Relaxed point defects in C2HN7O6 (P21/c)

Each is one defect in a periodic cell, named by the atoms that it adds and removes. Nearby atoms may have rearranged, and its site needn't be the most stable one. Unless it was free, the lattice is the bulk crystal's, which may come from another functional.

F in place of one O atom (C24FH12N84O71, charge +1), loosely relaxed in r2SCAN+rVV10:
192
Lattice="6.7541 0 5.8347 10.7265 0 -5.8653 0 21.3639 0" pbc="T T T"
C 10.174 2.345 -4.802
N 10.032 15.101 -4.774
C 8.9 14.366 -4.748
O 10.734 19.528 -4.721
N 11.677 1.752 -4.629
N 9.744 12.003 -4.518
N 9.278 1.243 -4.415
O 8.216 8.8 -4.119
O 11.772 0.705 -4.038
C 10.036 3.589 -4.038
N 8.919 4.346 -4.007
C 8.749 13.1 -4.008
O 12.266 13.226 -3.751
O 12.399 7.422 -3.691
O 10.027 11.134 -3.715
H 11.385 15.432 -3.672
N 7.519 8.148 -3.364
N 13.342 8.146 -3.391
N 11.037 4.124 -3.34
N 9.222 5.392 -3.274
F 8.853 1.367 -3.099
N 6.068 16.067 -3.001
N 11.894 16.08 -3.023
N 10.48 5.229 -2.899
O 7.637 19.929 -2.77
O 13.484 19.963 -2.735
N 7.32 15.928 -2.611
N 13.142 15.93 -2.623
N 11.303 17.165 -2.57
N 9.022 13.235 -2.492
N 5.471 17.149 -2.548
H 11.022 5.885 -2.266
H 5.169 5.959 -2.202
O 4.142 13.945 -2.198
O 9.973 13.952 -2.207
O 10.103 8.14 -2.145
O 4.274 8.163 -2.115
O 12.334 10.247 -2.146
O 6.529 10.251 -2.123
C 7.804 8.278 -1.851
C 13.603 8.269 -1.876
N 7.58 16.972 -1.857
N 13.404 16.97 -1.863
O 10.656 20.629 -1.865
O 14.134 12.587 -1.753
C 6.442 17.697 -1.823
C 12.272 17.703 -1.835
O 4.799 20.622 -1.842
N 9.215 8.844 -1.678
N 15.015 8.836 -1.676
N 3.375 8.859 -1.658
O 8.316 12.591 -1.74
N 7.285 20.058 -1.61
N 13.14 20.053 -1.572
N 12.611 9.368 -1.353
N 6.811 9.375 -1.327
N 4.889 19.55 -1.271
N 10.729 19.556 -1.289
O 11.712 1.882 -1.196
O 5.861 1.958 -1.207
N 12.322 6.238 -1.175
C 13.441 6.996 -1.151
N 6.522 6.275 -1.085
C 7.656 7.008 -1.116
O 3.468 9.929 -1.089
O 9.324 9.91 -1.104
O 15.108 9.908 -1.111
C 6.295 18.968 -1.093
C 12.126 18.965 -1.089
O 15.644 18.834 -0.904
O 9.977 3.15 -0.753
O 15.745 3.264 -0.815
H 14.776 16.627 -0.758
O 3.989 18.863 -0.809
O 9.816 18.878 -0.843
O 7.575 20.941 -0.821
O 1.725 20.953 -0.824
O 4.134 3.224 -0.729
H 3.145 16.634 -0.732
H 8.951 16.635 -0.744
O 13.454 20.892 -0.741
N 16.671 2.525 -0.555
N 10.971 2.501 -0.453
N 5.12 2.554 -0.45
N 12.562 5.203 -0.403
N 2.798 6.47 -0.377
N 8.628 6.46 -0.391
N 14.382 6.468 -0.373
N 0.956 5.236 -0.303
N 6.784 5.231 -0.332
O 0.616 9.233 -0.167
O 6.459 9.234 -0.172
O 12.261 9.224 -0.197
N 3.641 15.989 -0.08
N 9.453 15.99 -0.093
N 15.28 15.985 -0.107
N 2.209 5.389 0.083
N 8.035 5.376 0.06
N 13.785 5.376 0.053
O 5.189 12.123 0.18
O 11.024 12.13 0.17
O 16.848 12.131 0.159
N 14.688 14.903 0.349
N 4.889 16.132 0.321
N 10.701 16.136 0.306
N 16.525 16.137 0.296
N 3.04 14.91 0.372
N 8.857 14.909 0.361
N 6.577 18.848 0.429
N 12.384 18.82 0.434
N 0.724 18.862 0.407
O 1.787 2.475 0.744
H 8.537 4.728 0.703
H 14.255 4.731 0.711
H 2.724 4.752 0.73
O 7.536 18.146 0.714
O 13.348 18.122 0.716
O 1.662 18.153 0.729
O 15.79 0.263 0.828
O 9.939 0.44 0.784
O 4.073 0.483 0.771
O 7.698 2.521 0.812
O 13.561 2.503 0.813
C 5.391 2.425 1.072
C 11.242 2.406 1.064
O 2.34 11.458 1.089
O 8.175 11.454 1.073
O 14.002 11.456 1.069
C 4.003 14.363 1.108
C 9.824 14.367 1.095
N 5.141 15.091 1.082
N 10.96 15.097 1.068
O 11.656 19.441 1.186
O 5.862 19.487 1.18
N 6.79 1.839 1.267
N 12.639 1.825 1.265
N 4.838 11.996 1.338
N 10.67 12.003 1.327
N 4.38 1.343 1.577
N 10.231 1.306 1.587
N 8.267 12.523 1.646
N 14.095 12.524 1.642
O 3.323 8.8 1.733
O 9.146 8.795 1.727
N 2.436 12.527 1.66
O 6.869 0.771 1.847
O 12.729 0.756 1.839
C 5.236 3.693 1.805
C 11.081 3.679 1.786
N 4.09 4.407 1.837
N 9.934 4.392 1.812
C 3.846 13.098 1.846
C 9.673 13.1 1.833
O 5.12 11.127 2.141
O 10.954 11.135 2.132
O 7.365 13.215 2.102
O 13.197 13.218 2.099
O 7.507 7.412 2.195
O 13.326 7.424 2.188
H 6.508 15.405 2.181
H 12.317 15.419 2.185
N 6.199 4.247 2.537
N 12.04 4.234 2.522
N 8.448 8.142 2.48
N 10.178 5.433 2.576
N 4.341 5.451 2.597
O 9.877 1.449 2.74
O 4.023 1.47 2.736
N 7.013 16.058 2.828
N 5.592 5.324 2.992
N 11.427 5.307 2.977
O 8.602 19.928 3.067
N 8.259 15.918 3.238
N 6.416 17.143 3.267
N 4.117 13.23 3.362
N 9.942 13.234 3.35
H 6.093 5.974 3.644
O 5.07 13.943 3.649
O 5.188 8.132 3.747
O 7.435 10.243 3.712
C 8.721 8.28 3.994
N 8.517 16.964 3.99
C 7.38 17.691 4.002
O 5.727 20.636 4.008
O 9.229 12.595 4.101
N 8.222 20.067 4.212
N 7.72 9.372 4.511
N 5.82 19.539 4.533
O 6.692 1.912 4.583
C 8.577 7.011 4.732
C 7.225 18.965 4.721
N 7.445 6.275 4.772

F in place of one O atom (C24FH12N84O71, charge -1), loosely relaxed in r2SCAN+rVV10:
192
Lattice="6.7541 0 5.8347 10.7265 0 -5.8653 0 21.3639 0" pbc="T T T"
N 11.608 1.379 -4.899
C 9.836 2.377 -4.887
C 8.897 14.374 -4.753
N 10.04 15.092 -4.786
O 10.835 19.479 -4.673
N 9.741 12.012 -4.544
N 9.162 1.25 -4.32
C 9.819 3.606 -4.093
O 8.266 8.815 -4.119
N 8.774 4.468 -4.028
C 8.744 13.106 -4.022
O 11.851 0.907 -3.889
O 12.38 7.43 -3.755
O 12.266 13.219 -3.767
O 10.034 11.143 -3.746
H 11.418 15.406 -3.674
N 13.347 8.119 -3.474
N 10.855 4.048 -3.381
N 7.536 8.204 -3.361
N 9.158 5.477 -3.281
O 9.007 1.297 -3.087
N 6.078 16.052 -3.012
N 11.921 16.053 -3.025
N 10.391 5.188 -2.911
O 13.461 19.912 -2.777
O 7.652 19.893 -2.737
N 7.323 15.91 -2.606
N 13.173 15.914 -2.635
N 5.476 17.131 -2.56
N 11.322 17.13 -2.566
N 9.02 13.235 -2.506
H 10.976 5.801 -2.302
O 12.342 10.255 -2.277
H 5.252 5.955 -2.239
O 10.146 8.179 -2.165
O 4.151 13.948 -2.206
O 9.971 13.951 -2.218
O 6.529 10.248 -2.082
C 13.603 8.277 -1.956
N 13.428 16.953 -1.873
C 7.85 8.293 -1.847
O 8.311 12.593 -1.753
O 14.116 12.622 -1.758
N 7.572 16.95 -1.842
C 6.435 17.678 -1.818
C 12.29 17.677 -1.836
O 4.797 20.604 -1.835
O 10.615 20.569 -1.836
O 4.387 8.025 -1.732
N 9.257 8.87 -1.691
N 15.002 8.883 -1.742
N 7.304 20.032 -1.58
N 13.121 20.048 -1.615
N 3.47 8.788 -1.455
N 12.611 9.381 -1.469
N 6.874 9.383 -1.292
N 4.883 19.529 -1.277
N 10.726 19.506 -1.261
O 11.627 1.852 -1.178
N 6.628 6.231 -1.158
N 12.34 6.248 -1.218
C 13.447 7.021 -1.206
O 5.855 1.9 -1.105
C 7.726 7.013 -1.135
O 9.361 9.944 -1.121
O 15.054 9.931 -1.117
C 6.281 18.943 -1.079
C 12.139 18.938 -1.089
O 3.557 9.932 -1.038
O 15.753 3.539 -0.853
O 4.339 3.454 -0.783
H 3.129 16.636 -0.75
H 14.796 16.654 -0.757
O 3.976 18.826 -0.842
O 9.837 18.804 -0.79
O 15.656 18.824 -0.752
O 1.781 20.892 -0.819
O 7.603 20.885 -0.769
O 13.399 20.924 -0.822
O 9.937 3.174 -0.716
H 8.934 16.639 -0.735
N 16.389 2.54 -0.492
N 10.91 2.49 -0.434
N 5.179 2.652 -0.418
N 6.907 5.191 -0.405
N 12.597 5.248 -0.4
N 2.674 6.161 -0.435
N 8.693 6.507 -0.375
N 14.387 6.546 -0.396
N 0.626 5.364 -0.298
O 12.244 9.267 -0.315
O 0.698 9.319 -0.13
O 6.591 9.263 -0.116
N 3.633 15.989 -0.099
N 9.445 15.99 -0.09
N 15.296 16.003 -0.107
N 1.895 5.18 -0.009
N 8.13 5.391 0.041
N 13.812 5.457 0.066
O 16.836 12.149 0.13
O 5.219 12.141 0.179
O 11.036 12.143 0.152
N 14.69 14.928 0.349
N 4.881 16.13 0.3
N 10.695 16.131 0.301
N 16.545 16.135 0.289
H 2.171 4.092 0.442
N 3.034 14.91 0.357
N 8.853 14.906 0.364
N 0.774 18.803 0.431
N 6.535 18.804 0.433
N 12.415 18.801 0.422
F 2.194 2.92 0.729
H 8.642 4.757 0.705
O 1.705 18.054 0.707
O 7.49 18.091 0.725
O 13.347 18.059 0.708
O 15.649 0.276 0.799
O 4.032 0.616 0.785
O 13.501 2.505 0.772
H 14.345 4.842 0.771
O 9.918 0.431 0.852
O 7.686 2.568 0.952
C 11.205 2.398 1.085
C 5.365 2.54 1.122
O 8.207 11.416 1.091
O 2.349 11.467 1.053
O 13.995 11.458 1.068
C 3.998 14.363 1.091
C 9.823 14.358 1.09
N 5.135 15.09 1.062
N 10.958 15.088 1.056
O 5.816 19.437 1.182
O 11.726 19.463 1.176
N 12.612 1.821 1.258
N 6.737 1.899 1.346
N 4.849 12.004 1.33
N 10.699 12.011 1.314
N 10.216 1.32 1.633
N 4.308 1.488 1.596
O 3.361 8.719 1.631
N 2.441 12.527 1.64
N 8.288 12.495 1.646
N 14.092 12.53 1.632
O 12.712 0.76 1.848
C 11.083 3.684 1.788
C 5.246 3.825 1.834
N 9.968 4.445 1.793
C 3.845 13.101 1.835
C 9.685 13.092 1.83
O 6.773 0.797 1.864
N 4.107 4.549 1.864
O 9.492 8.709 1.882
O 5.123 11.133 2.134
O 11.011 11.157 2.121
O 7.381 13.188 2.092
O 13.194 13.231 2.085
O 7.682 7.51 2.208
O 13.288 7.559 2.2
H 6.502 15.401 2.178
H 12.335 15.406 2.169
N 12.062 4.221 2.507
N 6.239 4.397 2.517
N 10.253 5.496 2.528
N 4.385 5.609 2.577
N 8.667 8.133 2.571
O 3.915 1.616 2.737
O 9.876 1.468 2.792
N 7.006 16.044 2.831
N 11.494 5.328 2.933
N 5.652 5.491 2.944
O 8.534 19.894 3.054
N 8.259 15.905 3.215
N 9.954 13.23 3.345
N 6.408 17.12 3.295
N 4.109 13.245 3.35
H 6.127 6.143 3.604
O 5.202 8.251 3.646
O 5.072 13.949 3.632
O 7.551 10.177 3.684
O 5.69 20.497 3.914
N 8.517 16.944 3.977
C 7.378 17.667 4.021
C 8.832 8.238 4.124
O 9.246 12.59 4.099
N 8.216 20.03 4.221
N 7.827 9.359 4.549
O 6.153 1.701 4.619
N 5.81 19.491 4.579
C 8.55 6.976 4.818
C 7.227 18.933 4.76
N 7.292 6.51 4.895

F in place of one O atom (C24FH12N84O71, atomic moments summing to 0.8 μB), loosely relaxed in r2SCAN+rVV10:
192
Lattice="6.7541 0 5.8347 10.7265 0 -5.8653 0 21.3639 0" pbc="T T T"
C 8.896 14.361 -4.77
N 10.031 15.091 -4.796
O 10.725 19.41 -4.714
C 10.278 2.391 -4.648
N 9.743 11.998 -4.544
O 11.804 0.624 -4.295
N 11.581 1.81 -4.298
N 9.207 1.331 -4.139
O 8.245 8.781 -4.116
C 10.103 3.695 -3.988
N 8.974 4.432 -4.009
C 8.746 13.095 -4.032
O 12.261 13.212 -3.778
O 12.419 7.443 -3.657
O 10.027 11.127 -3.743
H 11.398 15.416 -3.687
N 7.535 8.137 -3.366
N 13.375 8.151 -3.37
N 11.058 4.257 -3.252
N 9.224 5.494 -3.277
O 8.785 1.531 -3.017
N 6.08 16.061 -3.034
N 11.903 16.063 -3.04
N 10.463 5.357 -2.848
O 7.662 19.926 -2.761
O 13.487 19.929 -2.788
N 7.329 15.917 -2.635
N 13.152 15.919 -2.641
N 5.484 17.143 -2.583
N 11.311 17.148 -2.589
N 9.019 13.229 -2.516
H 5.158 5.95 -2.196
H 10.956 6.014 -2.206
O 12.354 10.243 -2.15
O 4.142 13.94 -2.222
O 9.97 13.944 -2.23
O 4.284 8.16 -2.131
O 10.113 8.167 -2.111
O 6.519 10.235 -2.142
C 13.645 8.284 -1.852
N 7.585 16.96 -1.877
N 13.413 16.961 -1.885
C 12.279 17.694 -1.859
O 4.804 20.608 -1.862
O 10.644 20.61 -1.91
C 7.805 8.271 -1.849
O 8.311 12.584 -1.765
O 14.127 12.59 -1.777
C 6.45 17.689 -1.85
N 3.387 8.852 -1.665
N 9.207 8.856 -1.66
N 15.049 8.862 -1.666
N 7.299 20.05 -1.606
N 13.138 20.054 -1.628
N 6.801 9.363 -1.34
N 12.641 9.376 -1.345
N 4.893 19.532 -1.302
N 10.729 19.546 -1.323
O 5.807 1.933 -1.187
O 11.578 1.872 -1.195
N 6.52 6.277 -1.078
N 12.354 6.295 -1.08
C 7.656 7.005 -1.11
C 13.494 7.017 -1.116
O 3.485 9.92 -1.09
O 9.293 9.93 -1.094
O 15.138 9.939 -1.106
C 6.297 18.954 -1.11
C 12.132 18.963 -1.125
O 3.991 18.83 -0.861
O 15.64 18.816 -0.89
O 9.824 18.864 -0.861
H 3.12 16.626 -0.762
H 8.949 16.634 -0.765
H 14.78 16.634 -0.774
O 1.802 20.858 -0.833
O 7.579 20.916 -0.796
O 13.431 20.919 -0.822
O 15.877 3.2 -0.688
O 4.129 3.27 -0.717
O 9.95 3.269 -0.727
N 10.89 2.539 -0.443
N 16.797 2.46 -0.361
N 5.088 2.563 -0.434
N 2.808 6.474 -0.362
N 8.623 6.46 -0.377
N 14.462 6.459 -0.396
N 0.964 5.249 -0.279
N 6.776 5.237 -0.316
N 12.61 5.247 -0.33
O 0.635 9.242 -0.168
O 6.442 9.23 -0.185
O 12.285 9.246 -0.189
N 3.624 15.981 -0.111
N 9.453 15.988 -0.115
N 15.282 15.987 -0.123
N 2.215 5.397 0.108
N 8.025 5.381 0.08
N 13.864 5.378 0.056
O 11.032 12.133 0.143
O 16.85 12.13 0.134
O 5.192 12.12 0.154
N 3.024 14.904 0.349
N 8.856 14.906 0.337
N 14.684 14.906 0.331
N 4.876 16.117 0.28
N 10.701 16.131 0.285
N 16.529 16.131 0.278
N 0.735 18.799 0.4
N 6.561 18.812 0.409
N 12.396 18.831 0.395
H 8.529 4.735 0.73
H 14.37 4.73 0.706
O 1.708 18.113 0.688
O 7.518 18.104 0.694
O 13.347 18.116 0.684
O 9.89 0.44 0.789
O 4.07 0.46 0.772
O 7.66 2.521 0.827
O 13.479 2.516 0.773
F 1.852 2.643 0.76
H 2.726 4.756 0.761
O 15.713 0.428 0.921
N 5.131 15.076 1.041
N 10.96 15.09 1.044
C 5.353 2.421 1.084
C 11.175 2.41 1.07
O 2.341 11.44 1.073
O 8.179 11.44 1.056
O 14 11.446 1.053
C 3.991 14.354 1.077
C 9.823 14.361 1.07
O 11.684 19.475 1.142
N 12.58 1.83 1.244
O 5.841 19.443 1.16
N 6.752 1.831 1.275
N 4.84 11.994 1.312
N 10.675 12 1.299
N 4.334 1.336 1.576
N 10.175 1.313 1.588
N 2.435 12.514 1.636
N 8.269 12.513 1.622
N 14.094 12.519 1.62
O 3.364 8.787 1.744
O 9.151 8.784 1.727
O 6.833 0.758 1.842
O 12.675 0.763 1.823
C 5.213 3.683 1.83
C 11.03 3.676 1.807
N 4.09 4.432 1.848
N 9.894 4.405 1.84
C 3.841 13.09 1.819
C 9.673 13.094 1.807
O 5.128 11.128 2.118
O 10.957 11.129 2.102
O 7.365 13.205 2.074
O 13.194 13.215 2.074
H 6.503 15.385 2.149
O 7.506 7.412 2.203
O 13.339 7.422 2.181
H 12.33 15.413 2.152
N 12.001 4.222 2.534
N 8.453 8.135 2.483
N 6.177 4.205 2.583
N 10.156 5.446 2.598
N 4.353 5.462 2.62
O 9.824 1.449 2.744
O 3.946 1.474 2.722
N 7.003 16.032 2.8
N 5.592 5.293 3.037
N 11.407 5.304 2.99
O 8.558 19.88 3.03
N 8.251 15.893 3.202
N 4.113 13.228 3.335
N 9.944 13.227 3.325
N 6.402 17.111 3.252
O 5.068 13.939 3.619
H 6.1 5.933 3.693
O 7.455 10.245 3.708
O 5.225 8.166 3.752
C 8.735 8.274 3.996
N 8.504 16.934 3.963
C 7.365 17.658 3.987
O 5.733 20.598 3.989
O 9.233 12.586 4.076
N 8.233 20.006 4.196
N 7.74 9.373 4.509
N 5.819 19.514 4.535
C 8.589 7.012 4.742
C 7.22 18.928 4.716
O 6.768 1.763 4.797
N 7.454 6.283 4.787

F in place of one O atom (C24FH12N84O71, charge +1), loosely relaxed in HSE06:
192
Lattice="6.7541 0 5.8347 10.7265 0 -5.8653 0 21.3639 0" pbc="T T T"
O 8.98 0.327 -4.91
C 10.214 2.389 -4.788
N 10.023 15.121 -4.752
O 10.723 19.528 -4.755
C 8.911 14.368 -4.741
N 11.635 1.808 -4.606
N 9.752 12.025 -4.532
N 9.3 1.265 -4.318
O 8.212 8.788 -4.102
O 11.693 0.766 -4.003
C 10.053 3.637 -4.037
N 8.943 4.39 -4.013
C 8.764 13.089 -4.017
O 12.301 13.229 -3.774
O 12.4 7.436 -3.677
O 10.048 11.161 -3.742
H 11.382 15.446 -3.649
N 7.509 8.154 -3.357
N 13.334 8.153 -3.375
N 11.039 4.164 -3.33
N 9.24 5.422 -3.279
F 8.902 1.417 -3.046
N 6.066 16.079 -2.986
N 11.893 16.092 -3.007
N 10.482 5.258 -2.897
O 7.623 19.913 -2.766
O 13.47 19.955 -2.724
N 7.3 15.928 -2.59
N 13.123 15.936 -2.602
N 11.314 17.175 -2.563
N 9.019 13.214 -2.515
N 5.486 17.16 -2.539
H 11.024 5.908 -2.265
H 5.173 5.949 -2.23
O 4.142 13.917 -2.208
O 9.96 13.921 -2.217
O 10.064 8.133 -2.139
O 4.241 8.155 -2.093
O 6.5 10.212 -2.107
O 12.308 10.208 -2.115
C 7.782 8.279 -1.86
C 13.587 8.272 -1.875
O 10.681 20.62 -1.889
O 8.3 12.584 -1.78
O 14.139 12.578 -1.788
N 7.57 16.958 -1.839
N 13.395 16.962 -1.848
C 6.449 17.694 -1.813
C 12.276 17.703 -1.829
O 4.828 20.61 -1.844
N 9.184 8.835 -1.68
N 14.989 8.829 -1.672
N 3.348 8.848 -1.649
N 7.283 20.039 -1.612
N 13.135 20.039 -1.57
N 6.798 9.34 -1.327
N 12.602 9.332 -1.341
N 4.912 19.547 -1.276
N 10.745 19.556 -1.313
O 11.759 1.902 -1.168
O 5.903 1.985 -1.18
N 12.332 6.216 -1.191
C 13.433 6.986 -1.161
N 6.529 6.248 -1.115
C 7.643 6.998 -1.136
O 3.437 9.904 -1.078
O 9.291 9.889 -1.109
O 15.084 9.888 -1.11
C 6.307 18.973 -1.09
C 12.129 18.974 -1.094
O 15.668 18.823 -0.921
O 9.834 18.886 -0.888
O 10 3.113 -0.756
O 15.737 3.224 -0.759
O 4.016 18.868 -0.827
O 1.729 20.918 -0.849
O 7.589 20.911 -0.831
O 4.154 3.195 -0.727
H 3.145 16.612 -0.723
H 8.952 16.609 -0.729
H 14.781 16.61 -0.741
O 13.466 20.862 -0.741
N 16.669 2.509 -0.493
N 5.139 2.55 -0.437
N 10.993 2.489 -0.441
N 6.801 5.222 -0.362
N 12.581 5.198 -0.42
N 2.78 6.473 -0.392
N 8.605 6.468 -0.404
N 14.366 6.477 -0.379
N 0.975 5.229 -0.326
O 0.61 9.189 -0.179
O 6.454 9.184 -0.18
O 12.257 9.167 -0.195
N 3.642 15.977 -0.07
N 9.455 15.974 -0.079
N 15.283 15.975 -0.092
N 8.032 5.384 0.041
N 13.785 5.387 0.041
N 2.211 5.392 0.063
O 5.186 12.163 0.166
O 11.029 12.167 0.164
O 16.852 12.164 0.155
N 14.708 14.89 0.35
N 4.872 16.135 0.338
N 10.682 16.142 0.334
N 16.509 16.144 0.323
N 3.059 14.899 0.376
N 8.881 14.89 0.365
N 12.363 18.841 0.415
N 0.724 18.875 0.391
N 6.579 18.861 0.414
H 8.536 4.746 0.686
H 2.728 4.762 0.706
H 14.257 4.755 0.705
O 1.658 18.184 0.72
O 7.535 18.176 0.703
O 13.324 18.166 0.712
O 4.064 0.516 0.77
O 9.922 0.486 0.781
O 1.783 2.481 0.787
O 7.679 2.521 0.847
O 13.546 2.492 0.865
C 5.385 2.419 1.069
C 11.236 2.401 1.063
O 2.365 11.469 1.086
O 8.211 11.457 1.072
O 14.031 11.463 1.053
C 4.014 14.368 1.115
C 9.838 14.367 1.107
N 5.133 15.109 1.097
N 10.951 15.119 1.094
O 11.616 19.442 1.147
O 5.854 19.481 1.154
N 6.773 1.844 1.285
N 12.62 1.826 1.292
N 4.844 12.021 1.315
N 10.682 12.025 1.312
N 10.229 1.339 1.579
N 4.38 1.365 1.568
N 2.462 12.53 1.648
N 8.298 12.519 1.636
N 14.12 12.524 1.619
O 9.16 8.775 1.749
C 5.23 3.695 1.796
C 11.079 3.687 1.769
N 4.101 4.42 1.817
N 9.951 4.414 1.779
O 3.32 8.791 1.759
C 3.863 13.088 1.838
C 9.695 13.087 1.831
O 6.844 0.789 1.867
O 12.694 0.771 1.871
O 5.14 11.153 2.101
O 10.978 11.158 2.099
O 7.404 13.21 2.076
O 13.228 13.219 2.057
O 7.513 7.427 2.198
O 13.324 7.437 2.192
H 6.506 15.413 2.195
H 12.31 15.434 2.206
N 6.18 4.235 2.536
N 12.028 4.228 2.509
N 10.202 5.442 2.539
N 8.449 8.145 2.49
N 4.354 5.449 2.575
O 4.023 1.499 2.716
O 9.882 1.483 2.724
N 7.013 16.06 2.839
N 5.585 5.31 2.982
N 11.431 5.302 2.952
O 8.585 19.891 3.064
N 4.126 13.211 3.339
N 9.953 13.212 3.333
N 8.241 15.909 3.254
N 6.429 17.143 3.273
H 6.086 5.961 3.624
O 5.067 13.919 3.634
O 7.405 10.197 3.719
O 5.15 8.123 3.759
C 8.705 8.28 3.989
N 8.504 16.942 4.004
C 7.383 17.679 4.01
O 5.742 20.615 4.012
O 9.234 12.585 4.071
N 8.214 20.036 4.2
N 7.709 9.336 4.508
N 5.835 19.524 4.527
O 6.669 1.875 4.656
C 8.567 7 4.717
C 7.231 18.963 4.717
N 7.452 6.252 4.752

F in place of one O atom (C24FH12N84O71, atomic moments summing to 0.8 μB), loosely relaxed in HSE06:
192
Lattice="6.7541 0 5.8347 10.7265 0 -5.8653 0 21.3639 0" pbc="T T T"
O 9.077 0.347 -4.932
C 10.212 2.384 -4.779
C 8.906 14.369 -4.75
N 10.026 15.107 -4.769
O 10.752 19.4 -4.7
N 11.63 1.819 -4.594
N 9.747 12.027 -4.537
N 9.185 1.434 -4.403
O 8.245 8.786 -4.099
O 11.722 0.759 -4.03
C 10.076 3.664 -4.045
N 8.957 4.405 -4.017
C 8.756 13.091 -4.025
O 12.295 13.216 -3.779
O 12.414 7.457 -3.656
O 10.048 11.167 -3.744
H 11.407 15.425 -3.656
N 7.526 8.16 -3.359
N 13.359 8.157 -3.36
N 11.047 4.2 -3.331
N 9.236 5.438 -3.273
F 9.027 1.474 -2.996
N 6.077 16.075 -2.996
N 11.911 16.066 -3.011
N 10.472 5.284 -2.886
O 7.642 19.893 -2.759
O 13.477 19.887 -2.763
N 7.307 15.916 -2.592
N 13.142 15.913 -2.608
N 11.329 17.145 -2.564
N 9.009 13.215 -2.523
N 5.498 17.156 -2.55
H 5.151 5.935 -2.225
H 10.985 5.926 -2.246
O 4.136 13.91 -2.216
O 9.956 13.914 -2.225
O 4.262 8.156 -2.067
O 10.078 8.158 -2.116
O 6.505 10.208 -2.123
O 12.334 10.205 -2.123
C 7.791 8.278 -1.858
C 13.619 8.273 -1.858
N 13.406 16.94 -1.852
O 10.66 20.589 -1.862
O 8.285 12.59 -1.788
O 14.128 12.589 -1.794
N 7.576 16.942 -1.837
C 6.459 17.686 -1.817
C 12.287 17.681 -1.831
O 4.834 20.594 -1.849
N 9.186 8.846 -1.668
N 15.013 8.842 -1.665
N 3.365 8.846 -1.63
N 7.3 20.029 -1.61
N 13.133 20.021 -1.614
N 6.804 9.341 -1.336
N 12.632 9.337 -1.338
N 4.921 19.533 -1.283
N 10.745 19.525 -1.302
O 5.831 1.923 -1.16
O 11.604 1.904 -1.184
N 12.355 6.249 -1.128
N 6.528 6.255 -1.122
C 7.645 6.999 -1.135
C 13.472 6.993 -1.136
O 3.45 9.908 -1.064
O 9.276 9.904 -1.096
O 15.102 9.904 -1.1
C 6.316 18.964 -1.09
C 12.14 18.957 -1.103
O 9.849 18.832 -0.868
O 15.681 18.823 -0.865
O 15.824 3.268 -0.772
O 4.028 18.843 -0.839
O 1.771 20.875 -0.809
O 7.601 20.894 -0.821
O 13.439 20.877 -0.818
O 4.145 3.225 -0.72
O 9.934 3.223 -0.735
H 3.125 16.614 -0.733
H 8.953 16.621 -0.73
H 14.785 16.623 -0.742
N 16.742 2.537 -0.474
N 5.098 2.535 -0.424
N 10.885 2.527 -0.444
N 6.794 5.23 -0.363
N 12.617 5.225 -0.368
N 2.779 6.461 -0.375
N 8.602 6.474 -0.394
N 14.427 6.467 -0.392
N 0.96 5.233 -0.338
O 0.633 9.204 -0.175
O 6.46 9.198 -0.189
O 12.283 9.191 -0.191
N 3.629 15.974 -0.084
N 9.457 15.98 -0.083
N 15.288 15.981 -0.096
N 8.022 5.391 0.048
N 13.843 5.386 0.049
N 2.191 5.383 0.067
O 5.184 12.165 0.161
O 11.024 12.168 0.159
O 16.849 12.164 0.15
N 14.703 14.902 0.349
N 4.859 16.131 0.32
N 10.684 16.139 0.327
N 16.518 16.134 0.309
N 3.045 14.898 0.367
N 8.875 14.898 0.359
N 0.758 18.803 0.415
N 6.577 18.838 0.411
N 12.394 18.83 0.399
H 2.691 4.738 0.712
H 14.343 4.744 0.699
H 8.525 4.753 0.698
O 1.72 18.117 0.693
O 7.523 18.136 0.702
O 13.341 18.132 0.695
O 4.056 0.491 0.797
O 9.879 0.474 0.799
O 1.796 2.514 0.833
O 7.64 2.532 0.849
O 13.431 2.546 0.77
O 14.029 11.465 1.041
C 5.349 2.413 1.081
C 11.154 2.41 1.058
O 2.368 11.464 1.075
O 8.208 11.457 1.063
C 4.002 14.366 1.103
C 9.831 14.369 1.098
N 5.121 15.106 1.08
N 10.948 15.113 1.084
O 11.669 19.455 1.135
N 12.554 1.852 1.238
O 5.858 19.464 1.151
N 6.741 1.842 1.282
N 4.842 12.025 1.31
N 10.676 12.029 1.307
N 10.176 1.343 1.584
N 4.356 1.351 1.59
N 2.46 12.524 1.641
N 8.292 12.519 1.626
N 14.116 12.524 1.61
O 6.824 0.779 1.846
O 12.659 0.799 1.816
C 5.201 3.693 1.802
C 11.011 3.689 1.783
N 4.077 4.426 1.826
N 9.896 4.435 1.804
O 3.354 8.783 1.768
O 9.202 8.78 1.765
C 3.856 13.09 1.83
C 9.685 13.09 1.822
O 13.221 13.215 2.049
O 5.144 11.161 2.099
O 10.977 11.166 2.097
O 7.394 13.209 2.063
O 7.529 7.46 2.199
O 13.333 7.461 2.184
H 6.498 15.424 2.184
H 12.324 15.434 2.193
N 6.163 4.234 2.526
N 11.973 4.215 2.517
N 8.475 8.157 2.499
N 4.342 5.457 2.575
N 10.166 5.46 2.56
O 4.01 1.487 2.739
O 9.835 1.486 2.734
N 7.005 16.063 2.83
N 5.577 5.312 2.97
N 11.396 5.297 2.964
O 8.579 19.874 3.087
N 8.235 15.905 3.234
N 4.12 13.214 3.332
N 9.941 13.212 3.324
N 6.426 17.142 3.281
H 6.079 5.955 3.616
O 5.067 13.915 3.622
O 7.431 10.198 3.717
O 5.181 8.152 3.759
C 8.726 8.276 4.003
N 8.503 16.929 3.993
C 7.386 17.671 4.016
O 5.761 20.582 4.007
O 9.217 12.59 4.061
N 8.23 20.012 4.235
N 7.734 9.34 4.512
N 5.849 19.516 4.563
O 6.739 1.908 4.661
N 7.455 6.262 4.743
C 8.577 6.998 4.726
C 7.245 18.945 4.75
